Relaxed structures: FrBr2

In FrBr2, every Fr atom was replaced by Rb or Cs. Each began in the structure of FrBr2, and the atoms and the lattice relaxed within its symmetry.

FrBr2 (C2/m), relaxed in PBEsol:
{"group": "C2/m", "cell": {"a": 7.019, "b": 7.018, "c": 11.465, "beta": 107.78}, "sites": [["Br", "4i", 0.0575, 0.5, 0.6142], ["Br", "4i", 0.1902, 0.5, 0.878], ["Fr", "4i", 0.1459, 0, 0.7897]]}

FrBr2 (C2/m), relaxed in HSE06:
{"group": "C2/m", "cell": {"a": 7.293, "b": 7.292, "c": 11.93, "beta": 107.2}, "sites": [["Br", "4i", 0.0539, 0.5, 0.6057], ["Br", "4i", 0.1866, 0.5, 0.8674], ["Fr", "4i", 0.157, 0, 0.8065]]}

RbBr2 (C2/m), relaxed in r2SCAN:
{"group": "C2/m", "cell": {"a": 6.643, "b": 6.643, "c": 11.516, "beta": 106.5}, "sites": [["Br", "4i", 0.0566, 0, 0.6122], ["Br", "4i", 0.1906, 0, 0.8791], ["Rb", "4i", 0.1523, 0.5, 0.8017]]}

RbBr2 (C2/m), relaxed in PBEsol:
{"group": "C2/m", "cell": {"a": 6.563, "b": 6.563, "c": 11.346, "beta": 106.68}, "sites": [["Br", "4i", 0.0573, 0, 0.6142], ["Br", "4i", 0.1903, 0, 0.8794], ["Rb", "4i", 0.1505, 0.5, 0.7994]]}

RbBr2 (C2/m), relaxed in HSE06:
{"group": "C2/m", "cell": {"a": 6.828, "b": 6.825, "c": 11.786, "beta": 105.08}, "sites": [["Br", "4i", 0.0545, 0.5, 0.6048], ["Br", "4i", 0.1898, 0.5, 0.8688], ["Rb", "4i", 0.1677, 0, 0.8224]]}

CsBr2 (C2/m), relaxed in r2SCAN:
{"group": "C2/m", "cell": {"a": 6.999, "b": 6.998, "c": 11.62, "beta": 107.34}, "sites": [["Br", "4i", 0.0567, 0.5, 0.6123], ["Br", "4i", 0.1902, 0.5, 0.8775], ["Cs", "4i", 0.1483, 0, 0.7934]]}

CsBr2 (C2/m), relaxed in HSE06:
{"group": "C2/m", "cell": {"a": 7.151, "b": 7.148, "c": 11.871, "beta": 106.37}, "sites": [["Br", "4i", 0.0544, 0.5, 0.6056], ["Br", "4i", 0.1877, 0.5, 0.8672], ["Cs", "4i", 0.1602, 0, 0.8099]]}

CsBr2 (C2/m), held on the lattice of FrBr2, relaxed in r2SCAN:
{"group": "C2/m", "cell": {"a": 7.15, "b": 7.147, "c": 11.674, "beta": 107.59}, "sites": [["Br", "4i", 0.0562, 0.5, 0.6116], ["Br", "4i", 0.1897, 0.5, 0.8761], ["Cs", "4i", 0.1508, 0, 0.7981]]}

CsBr2 (C2/m), held on the lattice of FrBr2, relaxed in PBEsol:
{"group": "C2/m", "cell": {"a": 7.019, "b": 7.018, "c": 11.465, "beta": 107.77}, "sites": [["Br", "4i", 0.0574, 0.5, 0.6138], ["Br", "4i", 0.1901, 0.5, 0.8773], ["Cs", "4i", 0.1497, 0, 0.7967]]}

CsBr2 (C2/m), held on the lattice of FrBr2, relaxed in HSE06:
{"group": "C2/m", "cell": {"a": 7.303, "b": 7.294, "c": 11.853, "beta": 105.83}, "sites": [["Br", "4i", 0.0544, 0.5, 0.6052], ["Br", "4i", 0.1887, 0.5, 0.8669], ["Cs", "4i", 0.1637, 0, 0.8148]]}
